Relaxed structures from a DFT study of the reaction Si-O + HF → Si-F + H-O of one molecule with one Si-O bond in porous organosilicate glass (SiCOH) with two methyl groups to three Si (modelled as Si27C18O45H54)

They can include metastable forms, forms that only their symmetry keeps from distorting, and reference structures, such as a clean host or a free molecule. Many lattices were held, and may come from another functional. Learned potentials proposed many of the starting structures, and made any amorphous part.

A cell of the film after the gas was taken out (18 C, 54 H, 45 O and 27 Si atoms), relaxed in r2SCAN+rVV10:
144
Lattice="13.1147 -0.3886 -0.0922 -0.3884 13.3201 0.3641 -0.1153 0.3827 12.5071" pbc="T T T"
O 9.86 -0.274 -0.022
C 11.557 3.216 0.029
O 3.14 1.031 0.184
C 10.518 10.377 0.346
H 11.449 9.805 0.419
Si 10.845 12.188 0.451
O 0.819 5.072 0.674
Si 2.054 11.06 0.695
Si 7.989 13.063 1.009
O 8.035 1.262 1.116
H 11.483 2.868 1.065
Si 2.256 5.657 1.156
H 9.857 10.054 1.158
O 1.686 9.62 1.3
H 7.971 4.333 1.474
Si 3.15 0.363 1.647
H 6.301 3.743 1.555
H 3.41 3.573 1.721
O 1.944 7.053 1.908
O 2.502 12.084 1.87
O 11.594 12.552 1.855
C 7.25 3.796 2.098
O 4.595 0.602 2.313
C 3.126 4.479 2.267
H 4.494 8.723 2.304
O 8.025 12.09 2.318
Si 7.863 2.11 2.492
Si 2.071 8.554 2.468
H 6.775 9.305 2.468
O 2.021 1.063 2.566
H 4.037 4.922 2.683
H 7.089 4.38 3.01
H 2.475 4.175 3.092
C 3.766 8.874 3.107
O 12.671 10.575 3.21
O 9.286 2.158 3.275
Si 11.862 11.977 3.336
H 8.247 9.226 3.448
C 7.221 9.608 3.419
Si 5.606 0.269 3.531
O 6.82 1.328 3.481
H 3.878 9.902 3.472
O 0.941 8.72 3.627
Si 7.266 11.436 3.602
O 5.764 12.074 3.702
H 4.022 8.191 3.923
Si 1.258 1.098 3.987
H 11.289 6.338 3.998
O 10.489 11.702 4.128
H 6.658 9.133 4.227
O 0.732 2.59 4.323
O -0.402 13.428 4.297
Si 0.245 9.969 4.376
Si 9.876 2.044 4.788
O 11.319 2.783 4.777
H 9.865 7.04 4.796
O 4.871 0.423 4.953
H 2.749 6.166 5
C 10.821 6.536 4.969
O 8.045 11.844 4.971
O 10.109 0.491 5.197
O 2.248 0.641 5.17
O 1.372 10.816 5.176
O 12.248 8.992 5.295
Si 12.818 2.748 5.388
H 10.625 5.568 5.439
Si 9.579 12.208 5.383
H 8.578 3.898 5.756
O 0.099 4.673 5.801
Si 3.608 0.244 5.954
H 7.765 2.341 5.998
C 8.739 2.842 5.999
H 3.052 4.726 5.974
C 2.692 5.76 6.016
Si 11.923 7.567 6.014
H 2.419 8.417 6.332
O 0.238 7.221 6.403
Si 0.952 5.775 6.621
H 3.95 9.252 6.638
H 12.733 0.657 6.708
H 3.368 6.33 6.658
Si 2.037 10.789 6.661
O 3.109 12.003 6.759
C 12.927 1.715 6.914
C 2.9 9.185 6.941
H 9.962 10.288 6.862
C 10.078 11.373 6.94
H 9.146 2.789 7.014
H 3.835 2.355 7.202
H 11.133 11.573 7.156
C 3.835 1.288 7.446
O 11.209 7.911 7.434
H 0.805 2.179 7.462
H 12.199 2.051 7.662
O 0.815 11.04 7.712
H 9.486 11.73 7.789
H 4.786 1.058 7.937
H 2.854 8.854 7.983
H 3.03 1.104 8.166
O 0.91 5.43 8.214
H 4.743 10.188 8.883
Si 11.545 7.975 9.024
H 4.717 7.244 9.078
O 12.499 9.247 9.344
Si 0.481 10.795 9.273
O 12.328 6.615 9.441
H 4.557 11.836 9.485
H 2.615 3.561 9.63
H 4.422 5.568 9.56
Si 0.532 6.086 9.648
H 9.316 7.267 9.739
H 9.45 9.033 9.706
C 4.666 10.791 9.792
C 4.579 6.581 9.939
O -0.108 12.163 9.91
C 9.977 8.109 9.967
O 1.844 10.379 10.023
H 4.014 2.559 10.073
O 1.764 7.005 10.157
H 5.606 10.697 10.342
C 3.175 3.138 10.47
H 5.51 6.588 10.515
O 1.374 0.935 10.673
O 0.231 4.868 10.655
Si 3.244 10.272 10.832
H 6.987 0.167 11.05
Si 3.167 7.166 10.968
H 10.166 8.115 11.044
H 3.584 3.963 11.064
O 3.394 8.734 11.334
Si 0.017 12.986 11.295
Si 2.1 2.111 11.543
O 11.676 13.067 11.721
H 11.024 2.817 11.893
H 9.92 10.511 11.902
H 6.851 11.835 11.997
O 3.154 11.253 12.138
Si 0.071 4.333 12.189
O 0.963 2.977 12.301
C 6.618 12.858 12.309
H 10.824 4.496 12.434
O 3.081 6.322 12.354
O 0.638 12.026 12.446
H 5.612 12.855 12.743
